Relaxed structures: P63/mcm Zr5Si3(10-10) on I4/m Zr5Te4(110)

2 cells of Zr5Si3(10-10) on 3 of Zr5Te4(110), with [1-21-3] along [1-13]; the film is strained by +4.5% and −4.3% in the plane and +0.5% along its normal. The learned potential PET-MAD placed the film on the substrate, for up to three pairs of terminations. DFT then relaxed up to 6 Å on each side of the interface, with the rest of the substrate held and the rest of the film rigid, and the same atoms of each slab alone.

The interface (24 Si, 24 Te and 70 Zr atoms), relaxed in r2SCAN+rVV10:
118
Lattice="5.8044 7.6397 0 -5.8044 7.6397 0 0 0 40.32" pbc="T T F"
Te -0.001 1.68 6.782
Te -1.936 9.32 6.782
Te 1.934 9.32 6.782
Zr -3.872 7.187 7.137
Zr -0.002 7.187 7.137
Zr 3.867 7.187 7.137
Te -1.936 5.065 7.563
Te 1.934 5.065 7.563
Te -0.001 12.704 7.563
Zr -3.869 10.075 8.866
Zr 0.001 10.075 8.866
Zr 3.871 10.075 8.866
Zr -1.935 7.628 9.386
Zr 1.934 7.628 9.386
Zr 0 15.268 9.386
Zr -3.868 5.177 9.789
Zr 0.002 5.177 9.789
Zr 3.872 5.177 9.789
Te 0 2.544 11.094
Te -1.935 10.184 11.094
Te 1.935 10.184 11.094
Zr -3.87 8.086 11.804
Zr 0 8.086 11.804
Zr 3.87 8.086 11.804
Te -1.935 5.884 11.882
Te 1.935 5.884 11.882
Te 0 13.523 11.882
Te -3.87 9.396 14.433
Te 0 9.396 14.433
Te 3.87 9.396 14.433
Zr -1.935 7.193 14.511
Zr 1.935 7.193 14.511
Zr 0 14.833 14.511
Te 3.883 5.111 15.144
Te 0.027 5.081 15.195
Te 1.889 12.735 15.209
Zr -1.915 10.155 16.484
Zr -0.005 2.456 16.578
Zr 1.914 10.11 16.577
Zr -3.894 7.619 16.986
Zr 0.043 7.61 16.962
Zr 3.849 7.677 16.976
Zr -1.951 5.08 17.323
Zr 2.028 5.137 17.367
Zr -0.091 12.81 17.41
Te -3.726 10.192 18.745
Te 3.836 10.136 18.809
Te -0.115 10.213 18.812
Zr -1.872 7.865 19.201
Te 0.039 5.657 19.407
Zr 0.195 0.597 19.549
Te -3.928 5.814 19.5
Te 3.857 6.161 19.507
Zr 1.657 8.149 19.646
Zr 1.231 3.63 21.486
Zr 1.26 11.291 21.486
Zr -1.43 9.3 21.556
Zr 3.965 9.325 21.674
Zr -0.273 13.966 22.044
Zr -0.252 6.471 22.115
Zr -3.178 6.685 22.139
Zr 2.652 6.468 22.153
Si -4.917 8.792 22.372
Si 1.237 8.793 22.364
Si -1.862 4.218 22.493
Si -1.848 11.741 22.474
Si 1.241 4.952 23.982
Si -1.629 7.946 24.023
Si 4.189 7.921 24.007
Si 1.297 12.608 23.956
Zr -3.209 10.165 24.308
Zr -0.265 10.31 24.326
Zr -0.299 2.699 24.361
Zr 2.627 10.234 24.378
Zr 4.07 5.461 24.949
Zr -4.663 7.442 24.925
Zr 1.192 7.445 24.918
Zr -1.743 5.497 24.983
Si 1.165 1.817 26.689
Si -1.739 3.433 26.689
Zr 1.164 4.588 26.69
Zr -1.739 8.301 26.69
Zr 4.066 8.301 26.69
Si 1.165 9.457 26.689
Si -1.739 11.073 26.689
Zr 1.164 12.227 26.69
Zr -1.74 5.464 28.456
Zr 4.065 5.464 28.456
Zr -4.641 7.427 28.457
Zr 1.164 7.427 28.457
Zr -0.288 2.625 28.993
Zr -3.189 10.265 28.993
Zr -0.287 10.265 28.993
Zr 2.615 10.265 28.993
Si 1.167 4.946 29.405
Si -1.739 7.943 29.404
Si 4.066 7.943 29.404
Si 1.167 12.586 29.405
Si -1.736 4.119 30.918
Si -4.636 8.77 30.918
Si 1.169 8.77 30.918
Si -1.736 11.759 30.918
Zr -3.189 6.445 31.292
Zr -0.288 6.447 31.285
Zr 2.616 6.445 31.292
Zr -0.288 14.086 31.285
Zr 1.164 3.585 31.893
Zr -1.741 9.304 31.893
Zr 4.064 9.304 31.893
Zr 1.164 11.225 31.893
Zr -1.744 4.621 33.532
Zr -4.647 8.27 33.53
Zr 1.157 8.27 33.53
Zr -1.744 12.261 33.532
Si 1.153 5.601 33.584
Si -1.732 7.291 33.583
Si 4.072 7.291 33.583
Si 1.153 13.241 33.584

The strained slab of P63/mcm Zr5Si3(10-10) alone (24 Si and 40 Zr atoms), relaxed in r2SCAN+rVV10:
64
Lattice="5.8044 7.6397 0 -5.8044 7.6397 0 0 0 25.6" pbc="T T F"
Zr 1.161 3.741 6.852
Zr -1.74 9.18 6.852
Zr 4.065 9.18 6.852
Zr 1.161 11.381 6.852
Si -1.738 4.106 7.361
Zr -3.189 6.461 7.389
Zr -0.287 6.46 7.389
Zr 2.615 6.461 7.389
Si -4.64 8.815 7.361
Si 1.165 8.815 7.361
Si -1.738 11.745 7.361
Zr -0.287 14.1 7.389
Si 1.165 4.99 9.242
Si -1.738 7.929 9.242
Si 4.067 7.929 9.242
Si 1.165 12.63 9.242
Zr -0.287 2.64 9.517
Zr -3.189 10.28 9.517
Zr -0.287 10.28 9.517
Zr 2.615 10.28 9.517
Zr -1.738 5.431 10.089
Zr 4.067 5.431 10.089
Zr -4.64 7.488 10.089
Zr 1.165 7.488 10.089
Si 1.165 1.832 11.882
Si -1.738 3.448 11.882
Zr 1.165 4.603 11.883
Zr -1.738 8.316 11.883
Zr 4.066 8.316 11.883
Si 1.165 9.472 11.882
Si -1.738 11.088 11.882
Zr 1.165 12.242 11.883
Zr -1.739 5.479 13.649
Zr 4.065 5.479 13.649
Zr -4.64 7.442 13.65
Zr 1.164 7.442 13.65
Zr -0.287 2.64 14.186
Zr -3.188 10.28 14.185
Zr -0.287 10.28 14.186
Zr 2.616 10.28 14.185
Si 1.167 4.961 14.598
Si -1.738 7.957 14.597
Si 4.066 7.957 14.597
Si 1.167 12.601 14.598
Si -1.736 4.134 16.111
Si -4.635 8.785 16.111
Si 1.169 8.785 16.111
Si -1.736 11.774 16.111
Zr -3.188 6.46 16.485
Zr -0.287 6.462 16.478
Zr 2.616 6.46 16.485
Zr -0.287 14.101 16.478
Zr 1.165 3.6 17.086
Zr -1.74 9.319 17.086
Zr 4.064 9.319 17.086
Zr 1.165 11.24 17.086
Zr -1.744 4.636 18.724
Zr -4.646 8.285 18.723
Zr 1.158 8.285 18.723
Zr -1.744 12.276 18.724
Si 1.154 5.616 18.777
Si -1.731 7.306 18.776
Si 4.073 7.306 18.776
Si 1.154 13.256 18.777

The interface (24 Si, 24 Te and 70 Zr atoms), relaxed in r2SCAN+rVV10:
118
Lattice="5.8044 7.6397 0 -5.8044 7.6397 0 0 0 40.32" pbc="T T F"
Te -0.001 1.68 6.603
Te -1.936 9.32 6.603
Te 1.934 9.32 6.603
Zr -3.872 7.187 6.958
Zr -0.002 7.187 6.958
Zr 3.867 7.187 6.958
Te -1.936 5.065 7.384
Te 1.934 5.065 7.384
Te -0.001 12.704 7.384
Zr -3.869 10.075 8.687
Zr 0.001 10.075 8.687
Zr 3.871 10.075 8.687
Zr -1.935 7.628 9.207
Zr 1.934 7.628 9.207
Zr 0 15.268 9.207
Zr -3.868 5.177 9.611
Zr 0.002 5.177 9.611
Zr 3.872 5.177 9.611
Te 0 2.544 10.915
Te -1.935 10.184 10.915
Te 1.935 10.184 10.915
Zr -3.87 8.086 11.625
Zr 0 8.086 11.625
Zr 3.87 8.086 11.625
Te -1.935 5.884 11.703
Te 1.935 5.884 11.703
Te 0 13.523 11.703
Zr -1.935 7.193 14.332
Zr 1.935 7.193 14.332
Te -3.87 9.396 14.254
Te 0 9.396 14.254
Te 3.87 9.396 14.254
Zr 0 14.833 14.332
Te -1.931 12.733 14.97
Te 1.931 12.733 14.97
Te 0 5.082 15.058
Zr -1.952 10.121 16.345
Zr 1.951 10.122 16.345
Zr 0 2.454 16.464
Zr -0.001 7.632 16.799
Zr -3.862 7.663 16.796
Zr 3.862 7.663 16.796
Zr -0.001 12.81 17.141
Zr -2.025 5.122 17.191
Zr 2.026 5.123 17.191
Te 0 10.229 18.466
Te -3.729 10.173 18.668
Te 3.728 10.173 18.668
Zr 0 0.574 19.227
Te 0 5.686 19.158
Te -3.915 5.941 19.296
Te 3.913 5.942 19.297
Zr -1.746 8.073 19.389
Zr 1.744 8.073 19.389
Si -0.002 8.896 21.685
Zr -3.029 10.039 21.748
Zr 3.026 10.04 21.748
Si -0.002 1.201 21.823
Si -2.72 7.321 21.828
Si 2.719 7.322 21.828
Zr -0.001 13.693 21.753
Zr -0.002 6.129 21.914
Zr -0.001 3.293 23.528
Zr -2.884 5.262 23.533
Zr 2.881 5.262 23.532
Zr -0.002 10.936 23.484
Zr -4.34 8.071 24.034
Zr 4.337 8.07 24.034
Zr -1.435 8.133 24.111
Zr 1.432 8.134 24.11
Si -0.001 5.758 24.541
Si -2.926 10.429 24.459
Si 2.924 10.429 24.459
Si -0.001 13.393 24.464
Si -0.001 1.935 25.983
Si -2.896 6.607 26.003
Si 2.893 6.607 26.003
Si -0.001 9.601 26.013
Zr -1.454 4.267 26.428
Zr 1.451 4.267 26.429
Zr -1.455 11.913 26.402
Zr 1.452 11.913 26.403
Zr -0.002 7.115 26.947
Zr -2.903 9.079 26.948
Zr 2.901 9.079 26.948
Zr -0.002 14.755 26.947
Zr -0.002 2.313 28.717
Si -0.002 5.085 28.716
Zr -2.903 6.239 28.716
Zr 2.901 6.239 28.716
Zr -0.002 9.953 28.717
Si -2.903 11.108 28.715
Si 2.902 11.108 28.715
Si -0.002 12.725 28.716
Zr -0.008 7.111 30.448
Zr -2.911 9.084 30.448
Zr 2.893 9.084 30.448
Zr -0.008 14.75 30.448
Zr -1.454 4.275 31.035
Zr 1.449 4.281 31.032
Zr -1.454 11.915 31.035
Zr 1.449 11.92 31.032
Si 0.004 1.924 31.413
Si -2.899 6.631 31.415
Si 2.906 6.631 31.415
Si 0.004 9.563 31.413
Si -0.005 5.764 33.002
Si -2.908 10.432 33.001
Si 2.897 10.432 33.001
Si -0.005 13.404 33.002
Zr -4.358 8.097 33.325
Zr -1.452 8.105 33.324
Zr 1.446 8.097 33.325
Zr 4.352 8.105 33.324
Zr -0.001 3.247 33.774
Zr -2.908 5.309 33.775
Zr 2.897 5.309 33.775
Zr -0.001 10.886 33.774

The strained slab of P63/mcm Zr5Si3(10-10) alone (24 Si and 40 Zr atoms), relaxed in r2SCAN+rVV10:
64
Lattice="5.8044 7.6397 0 -5.8044 7.6397 0 0 0 25.6" pbc="T T F"
Si -0.001 1.279 6.798
Si -2.905 7.327 6.798
Si 2.899 7.327 6.798
Si -0.001 8.918 6.798
Zr -0.002 6.225 6.869
Zr -2.904 10.02 6.869
Zr 2.9 10.02 6.869
Zr -0.002 13.865 6.869
Zr -0.001 3.329 8.48
Zr -2.903 5.277 8.48
Zr 2.901 5.277 8.48
Zr -0.001 10.969 8.48
Zr -4.355 8.123 9.089
Zr -1.453 8.123 9.089
Zr 1.45 8.123 9.089
Zr 4.352 8.123 9.088
Si -0.001 5.782 9.487
Si -2.904 10.464 9.488
Si 2.901 10.464 9.488
Si -0.001 13.422 9.487
Si -0.001 1.978 11
Si -2.904 6.628 11
Si 2.901 6.628 11
Si -0.001 9.618 11
Zr -1.453 4.303 11.419
Zr 1.45 4.303 11.419
Zr -1.452 11.943 11.419
Zr 1.45 11.943 11.419
Zr -0.001 7.141 11.95
Zr -2.903 9.104 11.951
Zr 2.901 9.104 11.951
Zr -0.001 14.781 11.95
Zr -0.002 2.339 13.72
Si -0.001 5.111 13.719
Zr -2.903 6.265 13.72
Zr 2.902 6.265 13.72
Zr -0.002 9.979 13.72
Si -2.903 11.134 13.718
Si 2.902 11.134 13.718
Si -0.001 12.75 13.719
Zr -0.008 7.136 15.451
Zr -2.911 9.11 15.451
Zr 2.894 9.11 15.451
Zr -0.008 14.776 15.451
Zr -1.454 4.301 16.038
Zr 1.449 4.306 16.036
Zr -1.454 11.94 16.038
Zr 1.449 11.946 16.036
Si 0.004 1.949 16.416
Si -2.898 6.657 16.418
Si 2.906 6.657 16.418
Si 0.004 9.589 16.416
Si -0.005 5.79 18.005
Si -2.908 10.458 18.004
Si 2.897 10.458 18.004
Si -0.005 13.43 18.005
Zr -4.358 8.122 18.329
Zr -1.452 8.13 18.327
Zr 1.446 8.122 18.329
Zr 4.352 8.13 18.327
Zr -0.001 3.272 18.777
Zr -2.908 5.335 18.778
Zr 2.897 5.335 18.778
Zr -0.001 10.912 18.777

The interface (24 Si, 24 Te and 70 Zr atoms), relaxed in r2SCAN+rVV10:
118
Lattice="5.8044 7.6397 0 -5.8044 7.6397 0 0 0 40.32" pbc="T T F"
Te -0.001 1.68 6.534
Te -1.936 9.32 6.534
Te 1.934 9.32 6.534
Zr -3.872 7.187 6.889
Zr -0.002 7.187 6.889
Zr 3.867 7.187 6.889
Te -1.936 5.065 7.315
Te 1.934 5.065 7.315
Te -0.001 12.704 7.315
Zr -3.869 10.075 8.618
Zr 0.001 10.075 8.618
Zr 3.871 10.075 8.618
Zr -1.935 7.628 9.138
Zr 1.934 7.628 9.138
Zr 0 15.268 9.138
Zr -3.868 5.177 9.541
Zr 0.002 5.177 9.541
Zr 3.872 5.177 9.541
Te 0 2.544 10.846
Te -1.935 10.184 10.846
Te 1.935 10.184 10.846
Te -1.935 5.884 11.634
Te 1.935 5.884 11.634
Zr -3.87 8.086 11.556
Zr 0 8.086 11.556
Zr 3.87 8.086 11.556
Te 0 13.523 11.634
Te -3.87 9.396 14.185
Te 0 9.396 14.185
Te 3.87 9.396 14.185
Zr -1.935 7.193 14.263
Zr 1.935 7.193 14.263
Zr 0 14.833 14.263
Te -3.866 5.093 14.906
Te -0.006 5.085 14.93
Te 3.863 5.091 14.925
Zr 0.008 2.471 16.328
Zr -1.959 10.12 16.299
Zr 1.943 10.076 16.269
Zr -0.082 7.632 16.704
Zr 3.937 7.645 16.697
Zr -3.862 7.664 16.818
Zr -1.974 5.079 17.087
Zr 1.924 5.159 17.1
Zr 0.03 12.737 17.065
Te 0.006 10.134 18.459
Te 3.838 10.101 18.513
Te 1.946 2.617 18.552
Te -0.129 5.901 19.125
Te 3.979 5.945 19.093
Te -3.879 5.795 19.183
Zr 1.877 8.019 19.217
Zr -2.006 8.215 19.515
Zr 0.126 0.579 19.579
Si -0.71 3.093 21.509
Si -0.972 10.762 21.496
Zr -2.23 5.469 21.747
Si -3.759 7.801 21.661
Si 2.053 7.865 21.782
Zr 0.572 13.092 21.83
Zr 0.634 5.545 21.861
Zr 3.52 5.556 21.871
Zr 2.068 2.728 22.09
Zr 2.119 10.398 22.176
Zr -0.892 8.303 22.523
Zr 5.037 8.314 22.603
Si 2.084 12.226 24.14
Zr -0.845 3.442 24.209
Si 2.081 4.558 24.152
Si -0.875 6.198 24.186
Zr -0.807 11.058 24.208
Si -0.813 13.823 24.212
Zr -3.727 7.361 24.258
Zr 2.074 7.373 24.293
Zr -3.741 10.175 25.944
Zr 2.082 10.184 25.942
Zr -0.832 8.191 26.004
Zr 4.976 8.189 26.013
Zr -2.281 5.366 26.512
Zr 0.621 5.365 26.509
Zr 3.523 5.366 26.512
Zr 0.621 13.005 26.509
Si -0.83 3.034 26.924
Si -3.734 7.698 26.924
Si 2.071 7.698 26.924
Si -0.83 10.674 26.924
Si 2.072 3.879 28.437
Si -0.828 6.854 28.437
Si 4.976 6.854 28.437
Si 2.072 11.518 28.437
Zr 0.62 1.546 28.849
Zr -2.281 9.186 28.847
Zr 0.62 9.186 28.849
Zr 3.524 9.186 28.847
Zr -0.836 4.387 29.38
Zr -3.734 6.347 29.382
Zr 2.07 6.347 29.382
Zr -0.836 12.027 29.38
Zr 2.072 3.54 31.114
Zr -0.832 7.191 31.115
Zr 4.972 7.191 31.115
Zr 2.072 11.18 31.114
Si -0.833 2.38 31.17
Si -3.733 8.353 31.172
Si 2.072 8.353 31.172
Si -0.833 10.02 31.17
Zr -0.832 4.389 32.98
Zr -3.737 6.348 32.986
Zr 2.067 6.348 32.986
Zr -0.832 12.029 32.98
Zr 0.616 1.549 33.41
Zr -2.282 9.19 33.412
Zr 0.616 9.189 33.41
Zr 3.523 9.19 33.412
Si 2.071 3.839 33.845
Si -0.829 6.896 33.844
Si 4.975 6.896 33.844
Si 2.071 11.479 33.845

The strained slab of P63/mcm Zr5Si3(10-10) alone (24 Si and 40 Zr atoms), relaxed in r2SCAN+rVV10:
64
Lattice="5.8044 7.6397 0 -5.8044 7.6397 0 0 0 25.6" pbc="T T F"
Si -0.848 3.102 6.647
Si -3.752 7.695 6.646
Si 2.052 7.695 6.646
Si -0.847 10.742 6.647
Zr -2.297 5.398 7.053
Zr 0.606 5.399 7.057
Zr 3.508 5.397 7.053
Zr 0.606 13.04 7.057
Zr -0.84 8.22 7.47
Zr 4.964 8.22 7.47
Zr -3.744 10.215 7.471
Zr 2.061 10.215 7.47
Si 2.058 4.552 9.314
Si -0.85 6.244 9.314
Si 2.058 12.191 9.314
Si -0.85 13.883 9.314
Zr -0.847 3.416 9.353
Zr -3.746 7.379 9.353
Zr 2.058 7.379 9.353
Zr -0.846 11.056 9.353
Zr -0.848 8.229 11.116
Zr 4.957 8.229 11.116
Zr -3.75 10.206 11.115
Zr 2.054 10.206 11.115
Zr -2.297 5.398 11.632
Zr 0.605 5.396 11.629
Zr 3.507 5.398 11.632
Zr 0.605 13.036 11.629
Si -0.846 3.065 12.044
Si -3.749 7.73 12.044
Si 2.055 7.73 12.044
Si -0.846 10.705 12.044
Si 2.056 3.91 13.557
Si -0.844 6.885 13.557
Si 4.961 6.885 13.557
Si 2.056 11.55 13.557
Zr 0.605 1.578 13.969
Zr -2.297 9.218 13.967
Zr 0.605 9.218 13.969
Zr 3.508 9.218 13.967
Zr -0.852 4.419 14.5
Zr -3.75 6.378 14.502
Zr 2.054 6.378 14.502
Zr -0.851 12.058 14.5
Zr 2.056 3.571 16.234
Zr -0.848 7.222 16.235
Zr 4.956 7.222 16.235
Zr 2.056 11.211 16.234
Si -0.849 2.411 16.29
Si -3.748 8.384 16.292
Si 2.056 8.384 16.292
Si -0.849 10.051 16.29
Zr -0.847 4.421 18.1
Zr -3.753 6.38 18.106
Zr 2.051 6.38 18.106
Zr -0.848 12.06 18.1
Zr 0.601 1.581 18.53
Zr -2.297 9.222 18.532
Zr 0.601 9.22 18.53
Zr 3.507 9.222 18.532
Si 2.055 3.871 18.965
Si -0.845 6.927 18.964
Si 4.96 6.927 18.964
Si 2.055 11.511 18.965
